Relaxed point defects in Cu2WO4 (P-1)

Each is one defect in a periodic cell, named by the atoms that it adds and removes. Nearby atoms may have rearranged, and its site needn't be the most stable one. Unless it was free, the lattice is the bulk crystal's, which may come from another functional.

One O vacancy (Cu24O47W12, charge +2), loosely relaxed in r2SCAN:
83
Lattice="-6.2217 7.9201 -0.0432 -4.7651 -5.0426 -7.5577 -6.5967 -2.7615 7.6151" pbc="T T T"
W -7.083 -2.814 -5.87
O -9.44 0.743 -5.683
O -12.635 1.36 -5.075
Cu -10.459 3.792 -5.061
O -8.044 -1.687 -4.955
O -5.94 -3.55 -4.587
Cu -9.876 -0.619 -4.516
Cu -11.361 1.433 -3.76
O -4.664 -1.56 -3.127
Cu -6.705 3.421 -3.08
Cu -6.585 -4.37 -3.018
O -10.498 -1.464 -2.967
Cu -6.371 -0.995 -2.629
O -8.296 -3.209 -2.493
Cu -12.24 -0.941 -2.545
O -10.055 1.522 -2.483
O -4.136 1.48 -2.542
O -2.428 -0.612 -2.152
O -14.017 -0.506 -2.176
O -8.085 -0.452 -2.153
O -13.223 2.158 -1.899
O -7.422 2.255 -1.888
W -9.367 -2.117 -1.635
W -4.005 -1.865 -1.438
W -14.576 1.14 -1.37
W -2.803 1.143 -1.412
W -8.731 1.176 -1.359
O -4.766 -3.458 -1.084
O -5.268 4.639 -1
O -10.608 -3.195 -0.878
Cu -7.023 5.086 -0.505
Cu -6.405 -2.872 -0.387
Cu -12.322 -2.675 -0.363
O -15.811 -0.394 -0.364
O -9.91 -0.398 -0.372
O -4.199 -0.336 -0.303
O -8.756 5.684 -0.184
O -14.101 -2.193 -0.061
Cu -6.23 7.895 -0.062
O -8.112 -2.125 -0.022
Cu -11.709 0.043 0.003
O -3.489 2.27 0.02
O -8.997 -5.613 0.117
Cu -5.899 0.204 0.117
O -9.384 2.328 0.074
O -1.808 0.423 0.34
Cu -5.254 2.83 0.321
Cu -10.752 -5.081 0.379
O -13.486 0.534 0.4
O -7.66 0.593 0.417
Cu -11.157 2.748 0.382
O -12.825 3.37 0.892
O -6.94 3.379 0.91
O -12.409 -4.541 0.985
W -2.946 -1.066 1.429
W -14.684 -1.017 1.384
W -8.808 -0.98 1.398
W -14.043 2.27 1.699
W -8.183 2.322 1.709
O -4.329 -2.062 1.916
O -10.16 -2.009 1.916
O -15.277 0.632 2.209
O -3.559 0.565 2.208
O -9.413 0.659 2.206
O -13.351 -1.41 2.498
O -7.504 -1.345 2.544
Cu -11.173 1.064 2.591
Cu -5.31 1.054 2.629
O -9.196 3.437 2.587
O -8.811 -4.551 2.672
Cu -10.537 -3.478 2.986
O -12.878 1.628 3.024
O -7.02 1.661 3.016
Cu -10.993 4.477 3.046
Cu -11.968 -1.372 3.711
Cu -6.193 -1.316 3.815
Cu -7.751 0.875 4.57
O -11.715 3.658 4.585
O -9.583 1.8 4.99
Cu -13.475 4.106 5.025
O -4.902 -1.324 5.109
O -8.057 -0.63 5.644
W -10.571 2.932 5.885

One O vacancy (Cu24O47W12, charge +1, atomic moments summing to 0.9 μB), loosely relaxed in r2SCAN:
83
Lattice="-6.2217 7.9201 -0.0432 -4.7651 -5.0426 -7.5577 -6.5967 -2.7615 7.6151" pbc="T T T"
W -7.079 -2.814 -5.863
O -9.435 0.743 -5.677
O -12.634 1.376 -5.095
Cu -10.449 3.799 -5.051
O -8.036 -1.684 -4.938
O -5.935 -3.553 -4.582
Cu -9.875 -0.628 -4.517
Cu -11.363 1.437 -3.771
O -4.66 -1.579 -3.176
Cu -6.708 3.43 -3.078
Cu -6.582 -4.368 -3.01
O -10.507 -1.467 -2.968
Cu -6.359 -0.999 -2.606
O -8.314 -3.227 -2.505
Cu -12.249 -0.948 -2.54
O -10.058 1.507 -2.487
O -4.159 1.497 -2.522
O -14.025 -0.507 -2.179
O -8.09 -0.459 -2.161
O -2.429 -0.578 -2.149
O -13.224 2.15 -1.902
O -7.43 2.257 -1.897
W -9.366 -2.123 -1.642
W -4.033 -1.909 -1.481
W -14.578 1.139 -1.366
W -2.825 1.134 -1.393
W -8.732 1.169 -1.361
O -4.749 -3.529 -1.127
O -5.282 4.65 -0.991
O -10.612 -3.192 -0.881
Cu -7.031 5.121 -0.502
Cu -6.388 -2.854 -0.428
Cu -12.331 -2.689 -0.371
O -15.811 -0.391 -0.359
O -9.908 -0.402 -0.377
O -4.144 -0.317 -0.298
O -8.77 5.697 -0.165
O -14.105 -2.195 -0.062
O -8.112 -2.137 -0.035
Cu -11.702 0.049 0.003
O -3.484 2.297 0.041
Cu -6.229 7.899 -0.05
O -8.992 -5.609 0.12
Cu -5.876 0.188 0.089
O -9.375 2.312 0.076
Cu -5.253 2.831 0.348
Cu -10.749 -5.08 0.394
O -13.483 0.53 0.397
O -1.788 0.459 0.363
O -7.644 0.582 0.407
Cu -11.151 2.735 0.381
O -12.812 3.371 0.899
O -6.941 3.377 0.923
O -12.402 -4.53 1.001
W -2.962 -1.062 1.409
W -14.683 -1.015 1.384
W -8.79 -0.982 1.387
W -14.03 2.278 1.698
W -8.182 2.315 1.71
O -10.149 -2.003 1.899
O -4.343 -2.042 1.937
O -15.268 0.633 2.214
O -9.406 0.65 2.202
O -3.562 0.581 2.207
O -13.347 -1.409 2.494
O -7.495 -1.353 2.54
Cu -11.167 1.064 2.58
Cu -5.318 1.052 2.62
O -9.197 3.431 2.59
O -8.795 -4.538 2.67
Cu -10.537 -3.466 2.961
O -12.871 1.629 3.026
O -7.03 1.65 3.027
Cu -10.994 4.478 3.051
Cu -11.976 -1.369 3.721
Cu -6.196 -1.313 3.824
Cu -7.774 0.868 4.581
O -11.725 3.661 4.588
O -9.607 1.797 4.99
Cu -13.488 4.104 5.044
O -4.907 -1.319 5.119
O -8.073 -0.632 5.664
W -10.586 2.934 5.89

One Cu vacancy (Cu23O48W12, charge -1), relaxed in r2SCAN:
83
Lattice="-6.2217 7.9201 -0.0432 -4.7651 -5.0426 -7.5577 -6.5967 -2.7615 7.6151" pbc="T T T"
W -7.09 -2.864 -5.894
O -9.497 0.798 -5.729
O -12.66 1.451 -5.092
Cu -4.265 -4.045 -4.955
O -8.152 -1.757 -5.038
Cu -9.842 -0.619 -4.589
O -5.989 -3.523 -4.523
Cu -11.326 1.481 -3.823
Cu -6.602 -4.407 -2.985
O -10.491 -1.466 -3.03
O -4.649 -1.515 -3.022
Cu -6.948 3.515 -3.043
O -8.389 -3.302 -2.566
Cu -12.196 -0.884 -2.606
Cu -6.355 -0.949 -2.573
O -8.772 4.563 -2.63
O -4.156 1.433 -2.524
O -10.011 1.506 -2.532
O -2.249 -0.577 -2.152
O -13.944 -0.454 -2.204
O -8.113 -0.519 -2.171
O -7.354 2.136 -1.872
O -13.242 2.164 -1.845
W -9.374 -2.155 -1.699
W -3.515 -2.205 -1.696
W -14.618 1.138 -1.351
W -8.724 1.125 -1.366
W -2.856 1.072 -1.344
O -5.152 4.636 -1.008
O -10.646 -3.196 -0.942
O -4.788 -3.243 -0.93
O -4.106 -0.468 -0.408
O -15.7 -0.403 -0.419
O -9.939 -0.398 -0.397
Cu -6.826 5.126 -0.426
Cu -12.299 -2.681 -0.317
Cu -6.447 -2.696 -0.32
O -8.561 5.693 -0.102
O -14.046 -2.174 -0.01
O -8.213 -2.188 -0.035
Cu -5.876 0.01 0.012
Cu -11.713 0.105 -0.006
O -9.373 2.306 0.045
O -3.541 2.289 0.021
O -9.027 -5.577 0.11
Cu -11.139 2.813 0.331
Cu -5.286 2.797 0.331
Cu -10.758 -5.006 0.441
O -7.648 0.517 0.406
O -1.885 0.518 0.429
O -13.481 0.583 0.418
O -12.799 3.359 0.936
O -12.433 -4.52 1.02
O -6.94 3.315 0.952
W -14.731 -0.957 1.355
W -8.862 -1.006 1.375
W -2.969 -1.023 1.36
W -14.073 2.321 1.703
W -8.212 2.273 1.71
O -10.233 -2.017 1.879
O -4.344 -2.05 1.856
O -9.473 0.638 2.181
O -3.642 0.567 2.214
O -15.339 0.694 2.16
O -7.576 -1.389 2.542
O -13.429 -1.316 2.534
O -8.815 -4.446 2.637
Cu -5.388 1.003 2.621
Cu -11.23 1.066 2.583
O -9.197 3.419 2.577
O -12.937 1.633 3.028
O -7.095 1.584 3.041
Cu -10.985 4.522 2.998
Cu -10.632 -3.395 3.05
Cu -6.258 -1.363 3.83
Cu -12.088 -1.32 3.809
O -11.598 3.635 4.535
Cu -7.735 0.73 4.599
O -9.433 1.87 5.048
Cu -13.325 4.154 4.96
O -4.926 -1.336 5.099
O -8.09 -0.683 5.741
W -10.495 2.977 5.903

One W vacancy (Cu24O48W11, charge -6), loosely relaxed in r2SCAN:
83
Lattice="-6.2217 7.9201 -0.0432 -4.7651 -5.0426 -7.5577 -6.5967 -2.7615 7.6151" pbc="T T T"
W -7.065 -2.903 -5.799
O -9.525 0.858 -5.717
O -8.065 -1.773 -4.975
Cu -10.425 3.675 -4.65
O -5.992 -3.588 -4.444
Cu -11.371 1.414 -4.021
Cu -5.641 1.481 -3.665
Cu -12.433 -1.044 -3.574
O -10.203 2.39 -3.06
O -4.725 -1.486 -3.014
Cu -6.906 -4.04 -2.789
O -10.778 -1.269 -2.834
O -8.637 -3.206 -2.554
Cu -6.45 -0.871 -2.596
Cu -9.066 1.062 -2.585
O -8.738 4.637 -2.611
O -8.218 -0.55 -2.255
Cu -7.682 3.184 -2.329
O -13.992 -0.516 -2.186
O -2.235 -0.596 -2.13
O -13.248 2.16 -1.986
O -6.399 1.973 -1.94
W -3.562 -2.148 -1.711
W -9.532 -1.889 -1.714
W -14.583 1.14 -1.43
W -2.89 1.097 -1.377
O -4.827 -3.207 -0.964
O -5.13 4.723 -0.956
O -10.689 -3.142 -0.855
Cu -5.258 2.398 -0.511
Cu -6.526 -2.718 -0.436
Cu -12.331 -2.549 -0.363
O -4.095 -0.488 -0.443
O -15.828 -0.357 -0.411
Cu -6.85 4.996 -0.344
O -10.023 -0.511 -0.24
Cu -5.921 -0.039 -0.121
O -8.605 5.611 -0.097
O -9.013 -5.578 0.006
O -14.094 -2.156 -0.047
O -8.231 -2.172 -0.029
Cu -6.237 7.87 -0.015
Cu -11.727 0.103 0.061
O -3.467 2.231 0.076
O -9.307 2.457 0.222
Cu -10.744 -4.926 0.283
O -13.515 0.574 0.325
Cu -11.087 2.778 0.341
O -1.791 0.373 0.453
O -7.537 0.417 0.679
O -6.69 3.134 0.794
O -12.811 3.317 0.779
O -12.386 -4.617 1.088
W -3.068 -1.147 1.357
W -14.75 -0.968 1.38
W -8.886 -1.038 1.387
W -8.037 2.17 1.494
W -14.06 2.298 1.66
O -4.444 -2.184 1.829
O -10.266 -2.037 1.929
O -15.301 0.722 2.122
O -3.625 0.493 2.2
O -9.434 0.599 2.242
O -13.423 -1.358 2.502
Cu -11.17 1.107 2.545
O -8.05 6.253 2.471
O -8.81 -4.464 2.592
O -7.627 -1.573 2.582
O -8.896 3.38 2.648
Cu -5.332 0.929 2.779
Cu -10.785 4.114 2.817
O -12.882 1.653 2.88
Cu -10.658 -3.405 3.077
O -7.016 1.555 3.105
Cu -6.266 -1.407 3.776
O -11.607 3.599 4.496
Cu -7.653 0.652 4.598
O -10.473 -1.369 4.785
O -4.902 -1.397 4.995
O -9.53 1.723 4.994
Cu -13.307 4.16 4.986
O -8.054 -0.672 5.837
W -10.459 2.94 5.839

One W vacancy (Cu24O48W11, charge -5, atomic moments summing to 1 μB), loosely relaxed in r2SCAN:
83
Lattice="-6.2217 7.9201 -0.0432 -4.7651 -5.0426 -7.5577 -6.5967 -2.7615 7.6151" pbc="T T T"
W -7.078 -2.913 -5.82
O -9.551 0.869 -5.695
O -8.049 -1.76 -4.99
Cu -10.437 3.676 -4.625
O -5.998 -3.604 -4.462
Cu -11.333 1.36 -3.978
Cu -5.597 1.462 -3.683
Cu -12.422 -1.058 -3.574
O -10.153 2.395 -3.067
O -4.721 -1.487 -3.017
Cu -6.937 -4.025 -2.811
O -10.766 -1.2 -2.822
O -8.651 -3.186 -2.562
Cu -6.452 -0.898 -2.606
O -8.744 4.658 -2.622
Cu -9.029 1.089 -2.539
Cu -7.698 3.199 -2.342
O -13.982 -0.524 -2.171
O -8.206 -0.538 -2.243
O -2.233 -0.594 -2.137
O -6.453 1.964 -2.006
O -13.24 2.162 -1.999
W -3.574 -2.143 -1.7
W -9.542 -1.881 -1.704
W -14.57 1.139 -1.431
W -2.865 1.092 -1.38
O -4.831 -3.205 -0.962
O -5.135 4.705 -0.97
O -10.708 -3.12 -0.866
Cu -5.322 2.381 -0.542
Cu -6.542 -2.741 -0.437
O -4.092 -0.498 -0.437
O -15.826 -0.368 -0.409
Cu -12.348 -2.563 -0.322
Cu -6.838 5.015 -0.333
O -10.018 -0.493 -0.24
Cu -5.918 -0.078 -0.086
O -8.598 5.611 -0.098
O -9.005 -5.58 -0.001
O -14.113 -2.164 -0.02
O -8.242 -2.17 -0.033
Cu -6.241 7.85 -0.043
Cu -11.731 0.099 0.074
O -3.503 2.204 0.059
O -9.306 2.456 0.207
Cu -10.732 -4.917 0.256
O -13.521 0.568 0.34
O -1.788 0.368 0.432
Cu -11.085 2.779 0.354
O -7.535 0.418 0.68
O -6.698 3.142 0.785
O -12.81 3.324 0.789
O -12.388 -4.657 1.052
W -3.047 -1.149 1.367
W -14.768 -0.971 1.394
W -8.886 -1.031 1.394
W -8.04 2.178 1.492
W -14.056 2.292 1.656
O -4.417 -2.187 1.839
O -10.272 -2.023 1.934
O -15.323 0.722 2.121
O -3.623 0.488 2.191
O -9.43 0.608 2.245
O -13.452 -1.362 2.528
Cu -11.17 1.116 2.547
O -8.019 6.276 2.48
O -8.831 -4.481 2.577
O -7.623 -1.567 2.583
O -8.889 3.392 2.643
Cu -5.329 0.926 2.778
Cu -10.774 4.109 2.826
O -12.891 1.646 2.888
Cu -10.659 -3.39 3.082
O -7.008 1.57 3.099
Cu -6.258 -1.403 3.777
O -11.6 3.597 4.499
Cu -7.642 0.666 4.593
O -10.49 -1.357 4.81
O -4.89 -1.408 4.994
O -9.504 1.735 5.008
Cu -13.303 4.159 4.976
O -8.048 -0.666 5.824
W -10.458 2.936 5.844

One interstitial O atom (Cu24O49W12, charge -2), loosely relaxed in r2SCAN:
85
Lattice="-6.2217 7.9201 -0.0432 -4.7651 -5.0426 -7.5577 -6.5967 -2.7615 7.6151" pbc="T T T"
W -7.027 -2.83 -5.759
O -9.385 0.486 -5.825
O -8.852 3.066 -5.308
Cu -10.499 3.679 -4.901
O -7.916 -1.675 -4.808
Cu -9.878 -0.668 -4.505
O -5.946 -3.583 -4.426
Cu -11.408 1.387 -3.831
Cu -5.493 1.479 -3.726
Cu -7.081 3.512 -3.221
O -10.461 -1.539 -2.957
O -4.67 -1.385 -3.032
Cu -6.61 -4.495 -2.91
O -8.768 4.69 -2.717
Cu -6.382 -0.859 -2.587
O -10.077 1.484 -2.563
Cu -12.21 -1.05 -2.52
O -8.286 -3.301 -2.4
O -4.182 1.587 -2.425
O -13.99 -0.67 -2.182
O -2.275 -0.443 -2.175
O -8.132 -0.48 -2.136
O -7.427 2.194 -1.977
O -13.2 1.915 -1.944
W -3.496 -2.089 -1.75
W -9.325 -2.151 -1.592
W -8.769 1.184 -1.402
W -14.597 1.011 -1.303
W -2.856 1.183 -1.303
O -4.775 -3.13 -1.022
O -5.212 4.553 -1.008
O -10.572 -3.176 -0.802
Cu -6.397 -2.512 -0.357
O -15.818 -0.509 -0.358
O -9.923 -0.35 -0.385
O -4.099 -0.349 -0.377
Cu -6.831 5.283 -0.442
Cu -12.317 -2.807 -0.334
O -14.098 -2.385 -0.082
O -8.618 5.743 -0.108
Cu -11.743 -0.085 -0.044
Cu -5.873 0.159 -0.006
O -9.407 2.404 -0.025
Cu -6.227 7.844 -0.037
O -8.923 -5.759 0.115
O -8.163 -2.057 0.066
O -3.451 2.339 0.155
Cu -11.206 2.821 0.221
O -6.728 -4.51 0.298
O -13.508 0.227 0.314
O -1.776 0.488 0.424
O -7.652 0.677 0.384
Cu -5.199 2.949 0.399
Cu -10.666 -5.288 0.581
O -6.938 3.433 0.896
O -12.316 -4.6 1.087
W -14.685 -1.075 1.403
W -3.057 -1.023 1.38
W -8.848 -0.831 1.418
W -8.216 2.401 1.636
W -13.86 2.927 1.788
O -4.463 -1.951 1.905
O -10.185 -1.845 1.977
O -9.528 0.823 2.109
O -3.608 0.633 2.223
O -9.32 -4.589 2.304
Cu -11.328 1.237 2.361
O -9.278 3.546 2.441
O -13.34 -1.466 2.536
Cu -5.385 1.146 2.536
O -7.992 6.432 2.478
O -7.551 -1.05 2.608
O -6.884 -3.637 2.747
Cu -11.103 4.127 2.716
O -13.095 1.582 2.821
Cu -10.676 -3.266 3.037
O -7.116 1.732 2.997
Cu -6.183 -1.255 3.832
Cu -7.712 0.787 4.535
O -11.619 3.566 4.643
O -9.587 1.639 4.857
Cu -7.107 -3.679 5.016
O -4.901 -1.482 5.112
O -8.095 -0.568 5.771
W -10.462 2.791 5.851

One interstitial O atom (Cu24O49W12, charge -1, atomic moments summing to 1 μB), loosely relaxed in r2SCAN:
85
Lattice="-6.2217 7.9201 -0.0432 -4.7651 -5.0426 -7.5577 -6.5967 -2.7615 7.6151" pbc="T T T"
W -7.021 -2.832 -5.767
O -9.379 0.472 -5.829
O -8.859 3.059 -5.311
Cu -10.511 3.658 -4.904
O -7.918 -1.688 -4.812
Cu -9.881 -0.676 -4.501
O -5.95 -3.593 -4.435
Cu -11.415 1.379 -3.836
Cu -5.507 1.499 -3.711
Cu -7.112 3.516 -3.246
O -10.46 -1.555 -2.953
O -4.671 -1.38 -3.031
Cu -6.635 -4.507 -2.932
O -8.756 4.715 -2.718
Cu -6.39 -0.866 -2.601
O -10.088 1.475 -2.561
Cu -12.216 -1.069 -2.535
O -8.269 -3.296 -2.386
O -4.178 1.589 -2.422
O -14.001 -0.678 -2.198
O -2.267 -0.44 -2.17
O -8.134 -0.481 -2.139
O -7.437 2.196 -1.997
O -13.205 1.911 -1.948
W -3.502 -2.083 -1.747
W -9.326 -2.158 -1.584
W -8.769 1.181 -1.411
W -14.591 0.999 -1.3
W -2.849 1.187 -1.303
O -4.771 -3.133 -1.021
O -5.212 4.564 -1.012
O -10.557 -3.202 -0.787
Cu -6.394 -2.503 -0.369
O -15.824 -0.514 -0.359
O -9.918 -0.357 -0.386
O -4.096 -0.353 -0.374
Cu -6.83 5.279 -0.443
Cu -12.301 -2.807 -0.321
O -14.092 -2.393 -0.087
Cu -11.739 -0.1 -0.058
O -8.609 5.753 -0.107
Cu -5.874 0.161 -0.009
O -9.401 2.409 -0.031
Cu -6.222 7.848 -0.028
O -8.902 -5.757 0.128
O -8.156 -2.052 0.072
O -3.452 2.337 0.158
Cu -11.193 2.835 0.206
O -6.711 -4.497 0.318
O -13.507 0.205 0.298
O -1.768 0.49 0.425
O -7.652 0.687 0.379
Cu -5.2 2.961 0.402
Cu -10.634 -5.273 0.611
O -6.95 3.447 0.879
O -12.304 -4.598 1.091
W -14.688 -1.081 1.406
W -3.072 -1.028 1.38
W -8.838 -0.819 1.419
W -8.224 2.415 1.633
W -13.869 2.943 1.783
O -4.461 -2.003 1.884
O -10.175 -1.824 1.99
O -9.535 0.835 2.1
O -3.615 0.622 2.219
O -9.346 -4.552 2.261
Cu -11.347 1.219 2.331
O -13.341 -1.461 2.538
Cu -5.389 1.15 2.535
O -9.28 3.55 2.464
O -7.993 6.435 2.462
O -7.538 -1.034 2.607
O -6.904 -3.635 2.785
O -13.112 1.588 2.795
Cu -11.116 4.181 2.791
O -7.121 1.74 2.984
Cu -10.648 -3.213 3.089
Cu -6.185 -1.234 3.848
Cu -7.708 0.789 4.531
O -11.618 3.536 4.62
O -9.585 1.619 4.855
Cu -13.326 4.191 5.006
O -4.912 -1.485 5.133
O -8.087 -0.565 5.774
W -10.438 2.772 5.855

One interstitial Cu atom (Cu25O48W12, charge +1), loosely relaxed in r2SCAN:
85
Lattice="-6.2217 7.9201 -0.0432 -4.7651 -5.0426 -7.5577 -6.5967 -2.7615 7.6151" pbc="T T T"
Cu -10.965 2.846 -7.558
W -6.983 -2.828 -5.844
O -9.261 0.745 -5.704
Cu -11.065 1.125 -5.609
Cu -10.412 3.729 -5.045
O -7.946 -1.696 -4.923
Cu -9.667 -0.739 -4.555
O -5.88 -3.582 -4.538
Cu -11.714 1.532 -3.331
Cu -6.907 3.523 -3.094
O -4.65 -1.457 -3.02
O -10.5 -1.44 -3.003
Cu -6.677 -4.18 -2.905
O -8.767 4.61 -2.667
Cu -12.224 -0.937 -2.565
Cu -6.348 -0.885 -2.56
O -8.341 -3.222 -2.518
O -10.049 1.534 -2.471
O -4.138 1.537 -2.466
O -13.999 -0.517 -2.212
O -8.109 -0.465 -2.176
O -2.277 -0.523 -2.148
O -13.211 2.1 -1.992
O -7.366 2.205 -1.906
W -3.515 -2.187 -1.72
W -9.381 -2.107 -1.66
W -14.616 1.134 -1.417
W -8.704 1.176 -1.375
W -2.833 1.134 -1.337
O -4.804 -3.244 -0.999
O -5.189 4.68 -0.961
O -10.606 -3.219 -0.929
Cu -12.302 -2.725 -0.433
Cu -6.436 -2.662 -0.363
O -15.775 -0.367 -0.42
O -9.912 -0.394 -0.401
O -4.093 -0.391 -0.362
Cu -6.862 5.231 -0.384
O -14.039 -2.183 -0.116
O -8.64 5.706 -0.078
O -8.963 -5.59 0.04
O -8.182 -2.138 -0.026
Cu -11.686 0.077 -0.038
Cu -5.862 0.119 0.003
O -9.366 2.349 0.049
O -3.458 2.3 0.102
Cu -10.712 -5.063 0.347
O -13.457 0.534 0.34
Cu -11.139 2.839 0.322
O -1.767 0.493 0.426
O -7.639 0.583 0.396
Cu -5.217 2.819 0.403
O -12.802 3.368 0.911
O -6.903 3.361 0.939
O -12.345 -4.517 1.011
W -14.501 -0.964 1.301
W -8.848 -0.969 1.384
W -3.143 -1.007 1.365
W -14.076 2.338 1.689
W -8.187 2.321 1.69
O -10.216 -1.977 1.887
O -4.487 -2.037 1.86
O -15.228 0.642 2.134
O -3.609 0.619 2.221
O -9.446 0.683 2.163
O -7.558 -1.354 2.539
O -13.222 -1.338 2.462
Cu -11.208 1.1 2.55
O -9.19 3.463 2.548
O -8.038 6.448 2.51
O -8.835 -4.435 2.597
Cu -5.366 1.08 2.613
Cu -10.982 4.394 2.911
O -7.083 1.638 3.042
O -12.916 1.663 2.993
Cu -10.612 -3.355 3.052
Cu -11.996 -1.272 3.829
Cu -6.231 -1.331 3.78
O -11.659 3.631 4.517
Cu -7.737 0.766 4.574
O -9.591 1.758 4.93
Cu -7.129 -3.695 5.02
O -4.909 -1.343 5.031
O -8.063 -0.623 5.759
W -10.53 2.925 5.82

One interstitial W atom (Cu24O48W13, charge +6), loosely relaxed in r2SCAN:
85
Lattice="-6.2217 7.9201 -0.0432 -4.7651 -5.0426 -7.5577 -6.5967 -2.7615 7.6151" pbc="T T T"
W -7.074 -2.765 -5.778
O -9.433 0.685 -5.647
Cu -10.496 3.675 -5.004
O -7.858 -1.593 -4.738
O -5.957 -3.648 -4.564
Cu -9.795 -0.756 -4.519
Cu -11.251 1.189 -3.969
Cu -6.468 -4.893 -3.306
O -4.844 -1.397 -3.052
O -10.5 -1.563 -2.956
Cu -6.597 -0.808 -2.973
Cu -7.246 3.859 -3.016
O -9.098 4.611 -2.625
Cu -12.229 -1.001 -2.525
O -10.128 1.439 -2.485
O -4.186 1.623 -2.532
O -9.658 -6.371 -2.372
O -8.357 -3.296 -2.387
O -2.339 -0.495 -2.218
O -13.979 -0.516 -2.128
O -8.204 -0.457 -2.061
O -7.489 2.281 -1.966
O -13.167 2.082 -1.87
Cu -6.601 -3.156 -1.765
W -3.591 -1.925 -1.8
W -9.402 -2.107 -1.595
W -8.764 1.237 -1.372
W -2.922 1.238 -1.37
W -14.556 1.126 -1.32
O -5.243 4.685 -1.036
O -10.58 -3.14 -0.713
O -5.119 -2.766 -0.727
Cu -6.963 5.173 -0.502
O -4.13 -0.278 -0.429
Cu -12.325 -2.728 -0.284
O -15.772 -0.389 -0.325
O -9.895 -0.487 -0.195
O -8.737 5.696 -0.158
O -14.105 -2.265 -0.055
Cu -6.208 7.864 -0.059
Cu -5.848 0.279 0.013
O -7.971 -2.127 0.074
O -9.44 2.294 0.127
O -3.429 2.374 0.109
O -8.895 -5.563 0.174
Cu -11.712 -0.027 0.154
Cu -10.675 -5.045 0.42
O -1.782 0.402 0.357
O -7.62 0.656 0.421
Cu -5.179 2.978 0.383
O -13.474 0.52 0.471
Cu -11.195 2.644 0.641
W -6.212 -2.595 0.846
O -6.898 3.482 0.897
O -12.331 -4.57 1.109
O -12.809 3.527 1.054
W -2.919 -0.942 1.27
W -14.668 -1.12 1.354
W -8.85 -0.861 1.436
O -4.541 -2.003 1.689
W -8.101 2.401 1.671
W -14.213 2.093 1.86
O -9.966 -2.017 2.098
O -7.128 -1.497 2.232
O -3.592 0.603 2.174
O -15.316 0.581 2.261
O -9.343 0.661 2.339
O -7.975 6.401 2.427
O -13.368 -1.403 2.525
O -9.139 3.504 2.544
Cu -5.311 1.129 2.599
O -8.833 -4.555 2.737
Cu -11.08 1.131 2.844
Cu -10.631 -3.51 2.971
O -12.845 1.629 3.027
O -7.028 1.691 3.022
Cu -10.818 4.549 2.996
Cu -12.074 -1.266 3.796
Cu -6.224 -1.26 3.902
Cu -7.714 0.787 4.533
O -11.636 3.725 4.517
O -9.588 1.799 4.923
Cu -7.142 -3.691 5.041
O -8.103 -0.613 5.69
W -10.546 2.94 5.828

One interstitial W atom (Cu24O48W13, charge +5, atomic moments summing to 1 μB), loosely relaxed in r2SCAN:
85
Lattice="-6.2217 7.9201 -0.0432 -4.7651 -5.0426 -7.5577 -6.5967 -2.7615 7.6151" pbc="T T T"
W -7.077 -2.778 -5.786
O -9.432 0.682 -5.646
Cu -10.492 3.676 -5.004
O -7.859 -1.601 -4.743
O -5.956 -3.651 -4.57
Cu -9.778 -0.758 -4.506
Cu -11.243 1.179 -3.97
Cu -6.466 -4.908 -3.314
O -4.828 -1.397 -3.078
Cu -6.592 -0.817 -2.986
Cu -7.245 3.871 -3.016
O -10.483 -1.558 -2.939
O -9.081 4.618 -2.61
Cu -12.219 -1.009 -2.52
O -10.112 1.436 -2.492
O -4.191 1.616 -2.522
O -9.652 -6.375 -2.386
O -8.331 -3.288 -2.373
O -2.352 -0.504 -2.204
O -13.973 -0.524 -2.125
O -8.185 -0.461 -2.05
O -7.474 2.276 -1.974
O -13.169 2.074 -1.87
Cu -6.565 -3.177 -1.762
W -3.635 -1.951 -1.778
W -9.385 -2.115 -1.572
W -8.75 1.233 -1.375
W -2.915 1.221 -1.372
W -14.559 1.119 -1.325
O -5.233 4.67 -1.034
O -10.581 -3.155 -0.718
O -5.049 -2.808 -0.715
Cu -6.938 5.184 -0.489
O -4.137 -0.288 -0.428
Cu -12.323 -2.726 -0.289
O -15.778 -0.392 -0.325
O -9.903 -0.468 -0.203
O -14.102 -2.262 -0.05
O -8.694 5.726 -0.147
Cu -5.855 0.257 0.031
Cu -6.213 7.874 -0.043
O -8.027 -2.135 0.095
Cu -11.716 -0.015 0.147
O -9.427 2.308 0.112
O -3.433 2.37 0.101
O -8.914 -5.578 0.163
Cu -10.685 -5.059 0.427
O -1.794 0.418 0.368
O -7.624 0.659 0.424
Cu -5.18 2.965 0.385
O -13.478 0.519 0.469
Cu -11.181 2.673 0.603
W -6.242 -2.607 0.863
O -6.893 3.48 0.903
O -12.836 3.491 0.991
O -12.34 -4.577 1.094
W -2.936 -0.962 1.28
W -14.67 -1.114 1.356
W -8.864 -0.852 1.44
O -4.547 -1.962 1.712
W -8.107 2.407 1.673
W -14.206 2.105 1.844
O -10.013 -1.982 2.1
O -3.592 0.614 2.172
O -7.171 -1.476 2.25
O -15.311 0.585 2.26
O -9.344 0.689 2.336
O -7.981 6.406 2.442
O -13.371 -1.398 2.529
O -9.151 3.517 2.53
Cu -5.314 1.145 2.593
O -8.83 -4.541 2.716
Cu -11.083 1.145 2.83
Cu -10.613 -3.504 2.954
O -12.847 1.637 3.021
O -7.031 1.709 3.029
Cu -10.848 4.541 2.996
Cu -12.079 -1.265 3.805
Cu -6.202 -1.25 3.88
Cu -7.711 0.785 4.531
O -11.643 3.722 4.533
O -9.587 1.8 4.922
Cu -7.152 -3.689 5.051
O -8.104 -0.618 5.684
W -10.546 2.937 5.83
